Relaxed structures from a DFT study of Co substituting for Al at the coincidence interface of CoAl(110) with Si-terminated 3C-SiC(111)

They can include metastable forms and reference structures, such as a clean host or a free molecule. Learned potentials proposed many of the starting structures, and made any amorphous part.

A periodic cell (Al55C44Co57Si44, net moment 11.7 μB), relaxed in r2SCAN with the first 38 atoms held:
200
Lattice="0 7.9847 0 -11.2921 0 0 0.1708 -0.1294 24.3483" pbc="T T T"
Si 0.105 0.045 20.865
Si -2.944 0.818 20.909
Si -6.07 1.523 20.889
Si -9.134 2.209 20.886
Si -0.865 2.932 20.891
Si -3.974 3.649 20.881
Si -7.078 4.422 20.903
Si -10.122 5.13 20.873
Si -1.914 5.816 20.918
Si -8.123 7.303 20.899
Si -5.025 6.6 21.01
C -8.781 3.946 21.422
C -7.77 1.037 21.523
C -10.834 1.752 21.477
C -2.584 2.525 21.512
C -5.688 3.203 21.549
C -0.515 4.695 21.541
C -9.86 6.859 21.543
C -1.639 7.537 21.529
C -4.68 0.401 21.557
C -6.773 6.158 21.57
C -3.655 5.357 21.682
Al -9.372 -0.124 23.339
Co -5.13 1.89 23.32
Co -10.761 5.861 23.276
Co -2.365 6.054 23.301
Al -6.524 7.85 23.35
Al -3.747 -0.022 23.426
Al -0.927 0.012 23.413
Co -7.895 1.794 23.425
Al -9.284 3.845 23.379
Al -6.412 3.842 23.447
Al -0.85 3.897 23.417
Al -3.637 3.96 23.441
Co -7.697 5.817 23.408
Co -10.766 1.88 23.47
Co -2.351 2.011 23.466
Co -5.023 5.9 23.478
Co -8.102 0.033 1.039
Co -10.922 0.063 1.038
Co -5.301 0.076 1.048
Al -9.501 2.046 1.038
Al -6.677 2.049 1.044
Co -8.079 4.034 1.03
Co -10.917 4.067 1.031
Al -9.504 6.044 0.971
Al -1.042 6.082 0.987
Co -2.464 0.114 1.052
Al -3.891 2.085 1.059
Al -1.048 2.087 1.062
Co -5.239 4.067 1.075
Co -2.447 4.097 1.067
Al -6.665 6.045 1.089
Al -3.844 6.092 1.076
Al -9.517 0.1 3.024
Al -6.702 0.105 3.044
Al -3.876 0.118 3.049
Al -1.04 0.113 3.033
Co -10.924 2.109 3.043
Co -8.107 2.101 3.044
Al -9.513 4.1 3.026
Al -6.688 4.096 3.046
Al -1.04 4.111 3.036
Co -10.924 6.095 3.013
Co -8.107 6.083 3.041
Co -2.452 6.113 3.042
Co -5.284 2.104 3.054
Co -2.458 2.11 3.053
Al -3.864 4.108 3.058
Co -5.278 6.104 3.069
Co -10.935 0.143 5.021
Co -8.119 0.146 5.033
Co -5.29 0.151 5.046
Co -2.46 0.151 5.037
Al -9.526 2.143 5.038
Al -6.701 2.144 5.049
Al -1.052 2.142 5.043
Co -10.933 4.139 5.026
Co -8.114 4.138 5.035
Co -5.291 4.135 5.045
Co -2.46 4.134 5.037
Al -9.53 6.132 5.031
Al -6.704 6.132 5.042
Al -3.872 6.136 5.042
Al -1.046 6.135 5.029
Al -3.877 2.144 5.056
Al -9.537 0.187 7.03
Al -6.709 0.187 7.032
Al -3.883 0.185 7.032
Al -1.059 0.186 7.031
Co -10.947 2.175 7.023
Co -8.118 2.185 7.03
Al -9.544 4.177 7.024
Al -6.714 4.173 7.041
Al -3.879 4.167 7.038
Al -1.053 4.173 7.032
Co -10.947 6.179 7.029
Co -8.127 6.175 7.028
Co -5.291 6.165 7.027
Co -2.465 6.169 7.022
Co -5.297 2.184 7.056
Co -2.476 2.178 7.068
Co -8.126 0.237 8.992
Co -5.296 0.226 9.007
Co -2.484 0.225 9.027
Co -10.959 0.252 9.023
Al -9.56 2.24 9.041
Co -10.965 4.213 9.027
Co -8.158 4.226 9.004
Co -5.294 4.201 9.02
Co -2.458 4.199 9.025
Al -6.728 6.218 9.041
Al -3.874 6.204 9.025
Al -6.723 2.22 9.081
Al -3.896 2.216 9.118
Al -1.071 2.224 9.093
Al -9.555 6.22 9.073
Al -1.046 6.224 9.056
Al -6.73 0.224 11.012
Al -3.942 0.192 11.026
Al -9.498 0.275 10.978
Al -1.08 0.26 11.007
Co -8.273 2.326 11.046
Al -6.769 4.288 10.952
Al -3.892 4.293 10.982
Al -1.043 4.304 11.041
Co -5.266 6.221 10.978
Co -2.436 6.221 11.027
Co -9.607 4.343 11.062
Co -8.16 6.274 11.079
Co -5.355 2.219 11.19
Co -10.975 2.34 11.161
Co -10.927 6.351 11.152
Co -2.541 2.221 11.634
Si -5.95 1.285 13.349
Si -9.002 2.016 13.26
Si -0.799 2.728 13.313
Si -10.08 4.934 13.297
Si -1.929 5.67 13.271
Si -4.995 6.34 13.251
Si -8.031 7.026 13.326
Si -11.088 7.722 13.348
Si -2.887 0.523 13.418
Si -3.951 3.434 13.413
Si -7.043 4.186 13.424
C -10.747 1.515 13.916
C -0.533 4.468 13.938
C -4.615 0.072 13.997
C -7.677 0.791 13.967
C -2.548 2.272 13.958
C -5.66 3.001 14.027
C -8.749 3.722 14.013
C -3.615 5.175 13.984
C -6.671 5.896 14.039
C -9.737 6.61 14.049
C -1.534 7.35 14.017
Si -10.779 1.586 15.835
Si -0.536 4.499 15.839
Si -4.63 0.124 15.884
Si -7.701 0.85 15.861
Si -2.569 2.32 15.876
Si -5.66 3.045 15.91
Si -8.747 3.767 15.881
Si -3.614 5.22 15.873
Si -6.681 5.942 15.9
Si -9.761 6.66 15.901
Si -1.553 7.391 15.894
C -9.428 0.411 16.488
C -1.212 1.144 16.478
C -4.287 1.86 16.495
C -7.379 2.582 16.5
C -10.47 3.313 16.473
C -2.247 4.043 16.485
C -5.319 4.769 16.531
C -8.4 5.484 16.525
C -0.201 6.209 16.504
C -3.273 6.939 16.525
C -6.343 7.665 16.528
Si -9.447 0.459 18.371
Si -1.226 1.19 18.372
Si -4.303 1.903 18.387
Si -7.389 2.63 18.383
Si -10.467 3.358 18.364
Si -2.248 4.079 18.375
Si -5.327 4.818 18.411
Si -8.414 5.531 18.392
Si -0.213 6.251 18.382
Si -3.286 6.984 18.419
Si -6.358 7.71 18.415
C 0.118 -0.003 18.983
C -2.94 0.735 19.014
C -6.024 1.455 19.009
C -9.105 2.178 18.987
C -0.887 2.915 18.994
C -3.966 3.633 19.009
C -7.038 4.358 19.022
C -10.138 5.087 18.992
C -1.935 5.793 19.03
C -8.092 7.26 19.018
C -4.997 6.534 19.089

A periodic cell (Al55C44Co57Si44, net moment 10.7 μB), relaxed in r2SCAN with the first 38 atoms held:
200
Lattice="0 7.9847 0 -11.2921 0 0 0.1708 -0.1294 24.3483" pbc="T T T"
Si 0.105 0.045 20.865
Si -2.944 0.818 20.909
Si -6.07 1.523 20.889
Si -9.134 2.209 20.886
Si -0.865 2.932 20.891
Si -3.974 3.649 20.881
Si -7.078 4.422 20.903
Si -10.122 5.13 20.873
Si -1.914 5.816 20.918
Si -8.123 7.303 20.899
Si -5.025 6.6 21.01
C -8.781 3.946 21.422
C -7.77 1.037 21.523
C -10.834 1.752 21.477
C -2.584 2.525 21.512
C -5.688 3.203 21.549
C -0.515 4.695 21.541
C -9.86 6.859 21.543
C -1.639 7.537 21.529
C -4.68 0.401 21.557
C -6.773 6.158 21.57
C -3.655 5.357 21.682
Al -9.372 -0.124 23.339
Co -5.13 1.89 23.32
Co -10.761 5.861 23.276
Co -2.365 6.054 23.301
Al -6.524 7.85 23.35
Al -3.747 -0.022 23.426
Al -0.927 0.012 23.413
Co -7.895 1.794 23.425
Al -9.284 3.845 23.379
Al -6.412 3.842 23.447
Al -0.85 3.897 23.417
Al -3.637 3.96 23.441
Co -7.697 5.817 23.408
Co -10.766 1.88 23.47
Co -2.351 2.011 23.466
Co -5.023 5.9 23.478
Co -10.907 0.006 1.036
Co -5.283 0.022 1.049
Al -9.488 1.988 1.035
Al -6.66 1.992 1.041
Co -10.9 4.009 1.03
Co -8.066 3.978 1.03
Al -9.49 5.991 0.971
Al -1.027 6.029 0.987
Co -8.084 7.963 1.039
Co -2.447 0.058 1.054
Al -3.875 2.026 1.064
Al -1.03 2.03 1.064
Co -5.223 4.008 1.07
Co -2.431 4.041 1.07
Al -6.649 5.988 1.087
Al -3.826 6.036 1.077
Al -9.486 -0.006 3.028
Al -6.671 -0.002 3.046
Al -1.01 0.007 3.039
Co -10.891 1.998 3.047
Co -8.077 1.994 3.045
Al -9.484 3.99 3.029
Al -6.661 3.989 3.047
Al -1.008 4.001 3.038
Co -10.891 5.989 3.016
Co -8.083 5.976 3.037
Co -2.414 6.005 3.042
Al -3.844 0.01 3.054
Co -5.256 2 3.054
Co -2.425 2 3.06
Al -3.831 4 3.059
Co -5.248 5.993 3.069
Co -10.886 -0.009 5.038
Co -8.073 -0.014 5.037
Co -5.248 -0.006 5.048
Co -2.413 -0.014 5.049
Al -9.481 1.986 5.046
Al -6.661 1.985 5.05
Co -10.889 3.98 5.034
Co -8.072 3.985 5.038
Co -5.243 3.977 5.046
Co -2.413 3.978 5.039
Al -9.484 5.978 5.03
Al -6.659 5.978 5.04
Al -3.829 5.979 5.042
Al -0.998 5.979 5.032
Al -3.83 1.983 5.054
Al -1.004 1.982 5.051
Al -9.479 -0.013 7.041
Al -6.654 -0.014 7.041
Al -3.821 -0.018 7.037
Al -0.991 -0.019 7.047
Co -8.069 1.979 7.036
Co -5.237 1.976 7.048
Al -9.477 3.971 7.037
Al -6.655 3.969 7.036
Al -3.822 3.962 7.037
Al -0.997 3.965 7.036
Co -10.879 5.968 7.03
Co -8.068 5.974 7.038
Co -5.238 5.965 7.032
Co -2.406 5.958 7.025
Co -10.886 1.977 7.07
Co -2.407 1.972 7.06
Co -8.066 -0.013 9.014
Co -5.219 -0.026 9.005
Co -2.396 -0.04 9.012
Al -6.647 1.971 9.049
Co -2.393 3.942 9.013
Co -10.879 3.951 9.026
Co -8.075 3.973 9.009
Co -5.232 3.963 9.012
Al -3.815 5.957 9.031
Al -0.967 5.951 9.038
Co -10.873 -0.026 9.066
Al -9.492 1.958 9.096
Al -3.806 1.955 9.088
Al -1.004 1.954 9.132
Al -9.456 5.974 9.079
Al -6.652 5.966 9.052
Al -6.618 -0.039 10.991
Al -9.457 3.945 11.004
Al -6.66 3.953 10.955
Al -3.817 4.01 10.957
Al -0.98 3.998 11.005
Co -2.345 5.916 10.972
Co -5.223 5.97 11.029
Al -3.817 7.882 11.014
Al -1.028 7.87 11.026
Co -9.383 0.003 11.104
Co -8.125 1.956 11.052
Co -5.26 1.952 11.091
Co -10.783 5.94 11.101
Co -8.027 6 11.145
Co -2.448 1.913 11.283
Co -10.916 1.865 11.476
Si -1.974 5.757 13.229
Si -5.981 1.407 13.294
Si -9.024 2.119 13.254
Si -10.183 5.065 13.316
Si -5.014 6.437 13.302
Si -8.087 7.139 13.328
Si -2.91 0.674 13.374
Si -0.908 2.811 13.373
Si -4.009 3.546 13.414
Si -7.078 4.366 13.394
Si -11.104 7.877 13.355
C -7.706 0.899 13.948
C -10.783 1.649 13.913
C -4.64 0.185 13.976
C -2.617 2.383 14.025
C -5.726 3.122 14.018
C -8.798 3.849 13.962
C -0.595 4.556 13.953
C -3.645 5.277 14.008
C -9.786 6.726 14.046
C -1.561 7.455 13.976
C -6.708 6.037 14.063
Si -10.808 1.672 15.846
Si -4.655 0.206 15.871
Si -7.726 0.935 15.854
Si -2.611 2.396 15.903
Si -5.702 3.131 15.896
Si -8.781 3.851 15.855
Si -0.575 4.567 15.85
Si -3.637 5.297 15.883
Si -6.709 6.032 15.913
Si -9.795 6.739 15.904
Si -1.579 7.468 15.867
C -9.455 0.487 16.48
C -1.235 1.211 16.479
C -4.33 1.934 16.502
C -7.417 2.663 16.489
C -10.493 3.389 16.471
C -2.276 4.114 16.509
C -5.348 4.846 16.534
C -8.43 5.558 16.515
C -0.231 6.279 16.498
C -3.294 7.016 16.518
C -6.368 7.747 16.528
Si -9.463 0.502 18.37
Si -1.239 1.229 18.372
Si -4.327 1.947 18.387
Si -7.41 2.676 18.377
Si -10.482 3.4 18.365
Si -2.265 4.122 18.385
Si -5.344 4.861 18.411
Si -8.432 5.573 18.388
Si -0.232 6.292 18.38
Si -3.3 7.03 18.413
Si -6.375 7.757 18.413
C 0.105 0.031 18.983
C -2.955 0.775 19.013
C -6.044 1.496 19.01
C -9.12 2.214 18.987
C -0.899 2.951 18.996
C -3.982 3.671 19.014
C -7.055 4.397 19.02
C -10.153 5.124 18.991
C -1.949 5.832 19.033
C -8.106 7.297 19.014
C -5.009 6.573 19.087

A periodic cell (Al55C44Co57Si44, net moment 8.4 μB), relaxed in r2SCAN with the first 38 atoms held:
200
Lattice="0 7.9847 0 -11.2921 0 0 0.1708 -0.1294 24.3483" pbc="T T T"
Si 0.105 0.045 20.865
Si -2.944 0.818 20.909
Si -6.07 1.523 20.889
Si -9.134 2.209 20.886
Si -0.865 2.932 20.891
Si -3.974 3.649 20.881
Si -7.078 4.422 20.903
Si -10.122 5.13 20.873
Si -1.914 5.816 20.918
Si -8.123 7.303 20.899
Si -5.025 6.6 21.01
C -8.781 3.946 21.422
C -7.77 1.037 21.523
C -10.834 1.752 21.477
C -2.584 2.525 21.512
C -5.688 3.203 21.549
C -0.515 4.695 21.541
C -9.86 6.859 21.543
C -1.639 7.537 21.529
C -4.68 0.401 21.557
C -6.773 6.158 21.57
C -3.655 5.357 21.682
Al -9.372 -0.124 23.339
Co -5.13 1.89 23.32
Co -10.761 5.861 23.276
Co -2.365 6.054 23.301
Al -6.524 7.85 23.35
Al -3.747 -0.022 23.426
Al -0.927 0.012 23.413
Co -7.895 1.794 23.425
Al -9.284 3.845 23.379
Al -6.412 3.842 23.447
Al -0.85 3.897 23.417
Al -3.637 3.96 23.441
Co -7.697 5.817 23.408
Co -10.766 1.88 23.47
Co -2.351 2.011 23.466
Co -5.023 5.9 23.478
Co -8.089 0.021 1.036
Co -10.913 0.051 1.033
Co -5.289 0.06 1.049
Co -2.458 0.095 1.047
Al -9.49 2.035 1.039
Al -6.668 2.039 1.037
Co -8.073 4.027 1.024
Co -10.907 4.051 1.024
Al -9.497 6.034 0.973
Al -1.033 6.07 0.985
Al -3.886 2.071 1.059
Al -1.04 2.074 1.066
Co -5.235 4.058 1.074
Co -2.441 4.085 1.065
Al -6.658 6.035 1.091
Al -3.836 6.079 1.078
Al -9.5 0.08 3.03
Al -6.688 0.085 3.047
Al -1.024 0.095 3.034
Co -10.905 2.088 3.045
Co -8.09 2.081 3.042
Co -5.272 2.085 3.049
Al -9.498 4.081 3.026
Al -6.68 4.078 3.046
Al -1.021 4.09 3.038
Co -10.909 6.075 3.012
Co -8.099 6.066 3.038
Co -2.43 6.093 3.038
Al -3.859 0.1 3.051
Co -2.443 2.091 3.052
Al -3.848 4.088 3.059
Co -5.261 6.083 3.066
Co -10.913 0.125 5.035
Co -8.095 0.126 5.042
Co -5.268 0.13 5.046
Co -2.437 0.129 5.039
Al -9.502 2.122 5.044
Al -1.031 2.123 5.045
Co -10.908 4.119 5.033
Co -8.096 4.119 5.039
Co -5.27 4.116 5.041
Co -2.435 4.116 5.034
Al -9.506 6.116 5.034
Al -6.686 6.114 5.042
Al -3.848 6.115 5.042
Al -1.021 6.115 5.033
Al -6.681 2.123 5.05
Al -3.853 2.124 5.051
Al -9.509 0.167 7.04
Al -6.673 0.164 7.04
Al -3.855 0.157 7.027
Al -1.033 0.159 7.043
Co -10.922 2.158 7.047
Co -8.092 2.163 7.042
Al -3.849 4.146 7.023
Al -9.51 4.157 7.034
Al -6.683 4.152 7.031
Al -1.03 4.152 7.023
Co -5.269 6.14 7.027
Co -2.435 6.143 7.016
Co -10.912 6.157 7.045
Co -8.096 6.156 7.042
Co -5.261 2.163 7.054
Co -2.445 2.152 7.064
Co -8.091 0.206 9.004
Co -5.237 0.197 9.023
Co -2.462 0.188 9.02
Co -10.943 4.191 9.026
Co -8.107 4.201 9.009
Co -5.25 4.171 9.009
Co -2.432 4.166 9.001
Al -6.681 6.191 9.036
Al -3.839 6.181 9.014
Co -10.927 0.212 9.056
Al -9.526 2.2 9.053
Al -6.679 2.181 9.066
Al -3.847 2.169 9.124
Al -1.042 2.188 9.096
Al -9.51 6.196 9.074
Al -1.018 6.187 9.055
Al -6.687 4.215 10.934
Al -9.45 0.214 10.981
Al -6.648 0.192 10.997
Al -1.1 0.21 11.014
Co -8.185 2.228 11.033
Al -9.517 4.219 10.976
Al -3.844 4.243 10.965
Al -1.05 4.232 11.019
Co -5.205 6.199 10.999
Co -2.419 6.188 11.031
Co -3.804 0.155 11.085
Co -8.06 6.251 11.101
Co -10.961 2.224 11.185
Co -5.299 2.152 11.168
Co -10.878 6.256 11.18
Co -2.538 2.224 11.642
Si -9.011 2.063 13.233
Si -2.946 0.536 13.349
Si -5.967 1.322 13.344
Si -0.83 2.764 13.322
Si -10.166 5.028 13.347
Si -1.944 5.698 13.275
Si -4.991 6.386 13.282
Si -8.04 7.073 13.34
Si -3.951 3.477 13.404
Si -7.067 4.263 13.403
Si -11.117 7.773 13.368
C -10.758 1.563 13.905
C -4.649 0.113 14.02
C -7.694 0.841 13.965
C -2.572 2.285 13.952
C -5.681 3.051 13.997
C -8.788 3.79 13.973
C -0.573 4.498 13.969
C -3.625 5.211 13.999
C -1.564 7.389 14.003
C -6.68 5.948 14.054
C -9.752 6.679 14.068
Si -10.79 1.619 15.835
Si -4.649 0.154 15.893
Si -7.715 0.885 15.862
Si -2.585 2.339 15.862
Si -5.673 3.079 15.892
Si -8.768 3.807 15.861
Si -0.558 4.523 15.858
Si -3.624 5.248 15.881
Si -6.691 5.978 15.91
Si -9.775 6.699 15.917
Si -1.572 7.422 15.884
C -9.44 0.446 16.494
C -1.222 1.169 16.474
C -4.303 1.891 16.491
C -7.395 2.621 16.483
C -10.48 3.343 16.472
C -2.264 4.061 16.492
C -5.331 4.797 16.531
C -8.413 5.514 16.522
C -0.217 6.238 16.505
C -3.286 6.967 16.528
C -6.36 7.697 16.538
Si -9.455 0.479 18.376
Si -1.233 1.207 18.369
Si -4.312 1.922 18.383
Si -7.398 2.651 18.375
Si -10.473 3.374 18.364
Si -2.258 4.091 18.378
Si -5.334 4.834 18.411
Si -8.422 5.547 18.391
Si -0.223 6.267 18.384
Si -3.294 7.001 18.42
Si -6.369 7.728 18.419
C 0.11 0.011 18.985
C -2.947 0.751 19.012
C -6.032 1.473 19.005
C -9.111 2.194 18.987
C -0.891 2.928 18.994
C -3.973 3.648 19.012
C -7.046 4.374 19.02
C -10.145 5.101 18.992
C -1.942 5.806 19.031
C -8.101 7.273 19.019
C -5.004 6.548 19.089

A periodic cell (Al55C44Co57Si44, net moment 10.4 μB), relaxed in r2SCAN with the first 38 atoms held:
200
Lattice="0 7.9847 0 -11.2921 0 0 0.1708 -0.1294 24.3483" pbc="T T T"
Si 0.105 0.045 20.865
Si -2.944 0.818 20.909
Si -6.07 1.523 20.889
Si -9.134 2.209 20.886
Si -0.865 2.932 20.891
Si -3.974 3.649 20.881
Si -7.078 4.422 20.903
Si -10.122 5.13 20.873
Si -1.914 5.816 20.918
Si -8.123 7.303 20.899
Si -5.025 6.6 21.01
C -8.781 3.946 21.422
C -7.77 1.037 21.523
C -10.834 1.752 21.477
C -2.584 2.525 21.512
C -5.688 3.203 21.549
C -0.515 4.695 21.541
C -9.86 6.859 21.543
C -1.639 7.537 21.529
C -4.68 0.401 21.557
C -6.773 6.158 21.57
C -3.655 5.357 21.682
Al -9.372 -0.124 23.339
Co -5.13 1.89 23.32
Co -10.761 5.861 23.276
Co -2.365 6.054 23.301
Al -6.524 7.85 23.35
Al -3.747 -0.022 23.426
Al -0.927 0.012 23.413
Co -7.895 1.794 23.425
Al -9.284 3.845 23.379
Al -6.412 3.842 23.447
Al -0.85 3.897 23.417
Al -3.637 3.96 23.441
Co -7.697 5.817 23.408
Co -10.766 1.88 23.47
Co -2.351 2.011 23.466
Co -5.023 5.9 23.478
Co -10.907 0.007 1.034
Co -5.284 0.024 1.046
Co -2.448 0.061 1.049
Al -9.49 1.99 1.033
Al -6.66 1.994 1.039
Co -10.901 4.013 1.029
Co -8.067 3.982 1.028
Al -9.492 5.992 0.971
Al -1.027 6.031 0.986
Co -8.084 7.964 1.036
Al -3.875 2.029 1.062
Al -1.031 2.034 1.061
Co -5.223 4.011 1.068
Co -2.432 4.047 1.066
Al -6.648 5.989 1.087
Al -3.827 6.038 1.076
Al -9.487 -0.008 3.023
Al -6.672 -0.005 3.04
Al -3.845 0.009 3.048
Al -1.013 0.006 3.034
Co -10.89 1.997 3.042
Co -8.078 1.993 3.039
Co -5.26 1.999 3.049
Al -9.486 3.988 3.025
Al -6.661 3.987 3.043
Al -1.009 4 3.036
Co -10.891 5.988 3.015
Co -8.084 5.973 3.038
Co -2.416 6.004 3.039
Co -2.427 2.004 3.054
Al -3.832 4 3.058
Co -5.249 5.992 3.069
Co -10.886 -0.017 5.03
Co -8.073 -0.022 5.03
Co -5.25 -0.017 5.04
Co -2.419 -0.022 5.037
Al -9.484 1.974 5.04
Al -6.659 1.974 5.043
Al -3.832 1.973 5.05
Al -1.008 1.971 5.045
Co -10.889 3.964 5.031
Co -8.071 3.97 5.034
Co -5.247 3.965 5.043
Co -2.415 3.969 5.039
Al -9.485 5.965 5.031
Al -6.66 5.965 5.04
Al -1.003 5.969 5.031
Al -3.825 5.968 5.051
Co -8.067 1.955 7.03
Co -5.243 1.953 7.046
Al -9.473 3.945 7.027
Al -6.656 3.949 7.037
Al -3.827 3.942 7.038
Al -1.003 3.941 7.03
Co -10.877 5.942 7.03
Co -8.066 5.947 7.038
Co -5.25 5.941 7.031
Al -9.474 7.944 7.031
Al -6.652 7.944 7.03
Al -3.826 7.94 7.029
Al -1.004 7.939 7.027
Co -10.888 1.948 7.068
Co -2.414 1.947 7.051
Co -2.394 5.933 7.051
Co -8.055 -0.042 9.005
Co -10.89 3.933 9.023
Co -8.077 3.937 9.01
Co -5.243 3.926 9.016
Co -2.388 3.912 9.021
Al -3.826 5.92 9.028
Co -0.962 5.9 9.011
Co -10.903 7.901 9.04
Co -5.229 7.931 9.001
Co -2.401 7.894 9.006
Al -9.49 1.928 9.07
Al -6.651 1.94 9.05
Al -3.807 1.922 9.084
Al -1.015 1.912 9.12
Al -9.453 5.93 9.065
Al -6.658 5.935 9.056
Co -2.314 5.881 10.945
Co -8.14 1.93 11.044
Al -9.453 3.904 11.004
Al -6.661 3.913 10.956
Al -0.993 3.933 11.005
Al -3.821 3.973 10.96
Co -5.229 5.935 11.041
Al -3.823 7.849 11.009
Al -1.042 7.844 11.017
Al -9.423 7.894 10.988
Al -6.615 7.923 10.993
Co -5.261 1.919 11.092
Co -10.813 5.874 11.089
Co -8.012 5.961 11.174
Co -2.456 1.867 11.282
Co -10.912 1.821 11.555
Si -9.004 2.107 13.249
Si -1.978 5.742 13.225
Si -5.987 1.393 13.292
Si -10.183 5.06 13.303
Si -5.009 6.419 13.31
Si -2.919 0.67 13.371
Si -0.917 2.807 13.389
Si -4.012 3.533 13.414
Si -7.078 4.357 13.395
Si -8.047 7.102 13.356
Si -11.138 7.879 13.392
C -10.782 1.647 13.915
C -4.643 0.173 13.976
C -7.704 0.878 13.959
C -2.621 2.373 14.035
C -5.729 3.109 14.018
C -8.799 3.841 13.961
C -0.594 4.552 13.954
C -3.643 5.262 14.011
C -9.784 6.731 14.027
C -1.579 7.442 13.984
C -6.69 6.014 14.089
Si -10.807 1.667 15.849
Si -4.656 0.198 15.873
Si -7.726 0.924 15.861
Si -2.613 2.387 15.909
Si -5.703 3.121 15.896
Si -8.782 3.844 15.855
Si -0.575 4.562 15.852
Si -3.636 5.287 15.886
Si -6.702 6.019 15.93
Si -9.794 6.737 15.898
Si -1.585 7.459 15.874
C -9.456 0.481 16.482
C -1.234 1.203 16.481
C -4.332 1.926 16.505
C -7.418 2.656 16.49
C -10.494 3.384 16.472
C -2.275 4.107 16.512
C -5.344 4.833 16.542
C -8.432 5.553 16.514
C -0.229 6.275 16.495
C -3.298 7.008 16.522
C -6.367 7.739 16.535
Si -9.464 0.498 18.372
Si -1.239 1.225 18.374
Si -4.327 1.942 18.39
Si -7.411 2.673 18.378
Si -10.482 3.396 18.367
Si -2.265 4.118 18.387
Si -5.342 4.855 18.416
Si -8.434 5.57 18.389
Si -0.231 6.289 18.38
Si -3.301 7.025 18.416
Si -6.374 7.753 18.418
C 0.105 0.027 18.983
C -2.955 0.77 19.013
C -6.044 1.493 19.011
C -9.12 2.211 18.987
C -0.899 2.947 18.996
C -3.981 3.666 19.015
C -7.056 4.394 19.019
C -10.153 5.12 18.991
C -1.949 5.828 19.032
C -8.106 7.293 19.014
C -5.009 6.568 19.089
